Relaxed surfaces of Ti3P4 (R-3m)

Miller indices refer to the conventional cell with roughly a = 3.5 Å, c = 33.1 Å. A slab's termination, or an adsorbate's site, needn't be the most stable one. Unless it was free, the lattice is the bulk crystal's, which may come from another functional.

A (0001) slab (4 P and 3 Ti atoms), relaxed in r2SCAN:
7
Lattice="3.5144 0 0 -1.7572 3.0436 0 0 0 23.489" pbc="T T F"
P 0 0 7.393
Ti 1.757 1.015 8.649
P 0 2.029 10.268
Ti 1.757 1.015 11.745
P 0 0 13.221
Ti 1.757 1.015 14.84
P 0 2.029 16.097
